Relaxed crystal structures

SrSc2O (R-3m), relaxed in r2SCAN:
{"group": "R-3m", "cell": {"a": 3.384, "c": 25.98}, "sites": [["Sc", "6c", 0, 0, 0.2109], ["Sr", "3a", 0, 0, 0], ["O", "3b", 0, 0, 0.5]]}

Y2MgO (R-3m), relaxed in r2SCAN:
{"group": "R-3m", "cell": {"a": 3.48, "c": 24.532}, "sites": [["Y", "6c", 0, 0, 0.2216], ["Mg", "3a", 0, 0, 0], ["O", "3b", 0, 0, 0.5]]}

CaY2O (R-3m), relaxed in r2SCAN:
{"group": "R-3m", "cell": {"a": 3.566, "c": 26.956}, "sites": [["Y", "6c", 0, 0, 0.2157], ["Ca", "3a", 0, 0, 0], ["O", "3b", 0, 0, 0.5]]}

CaSc2O (R-3m), relaxed in r2SCAN:
{"group": "R-3m", "cell": {"a": 3.321, "c": 25.344}, "sites": [["Sc", "6c", 0, 0, 0.2142], ["Ca", "3a", 0, 0, 0], ["O", "3b", 0, 0, 0.5]]}

CaSc2O (R-3m), no spin, relaxed in r2SCAN:
{"group": "R-3m", "cell": {"a": 3.333, "c": 25.231}, "sites": [["Sc", "6c", 0, 0, 0.213], ["Ca", "3a", 0, 0, 0], ["O", "3b", 0, 0, 0.5]]}

CaSc2O (P63/mmc), no spin, relaxed in r2SCAN:
{"group": "P6_3/mmc", "cell": {"a": 3.324, "c": 16.834}, "sites": [["Sc", "4f", "1/3", "2/3", 0.0698], ["Ca", "2d", "1/3", "2/3", 0.75], ["O", "2a", 0, 0, 0]]}

CaLa2O (R-3m), no spin, relaxed in r2SCAN:
{"group": "R-3m", "cell": {"a": 3.824, "c": 28.528}, "sites": [["La", "6c", 0, 0, 0.2136], ["Ca", "3a", 0, 0, 0], ["O", "3b", 0, 0, 0.5]]}

Y2MgO (R-3m), relaxed in PBEsol:
{"group": "R-3m", "cell": {"a": 3.471, "c": 23.987}, "sites": [["Y", "6c", 0, 0, 0.2207], ["Mg", "3a", 0, 0, 0], ["O", "3b", 0, 0, 0.5]]}

CaY2O (R-3m), relaxed in PBEsol:
{"group": "R-3m", "cell": {"a": 3.535, "c": 26.538}, "sites": [["Y", "6c", 0, 0, 0.215], ["Ca", "3a", 0, 0, 0], ["O", "3b", 0, 0, 0.5]]}
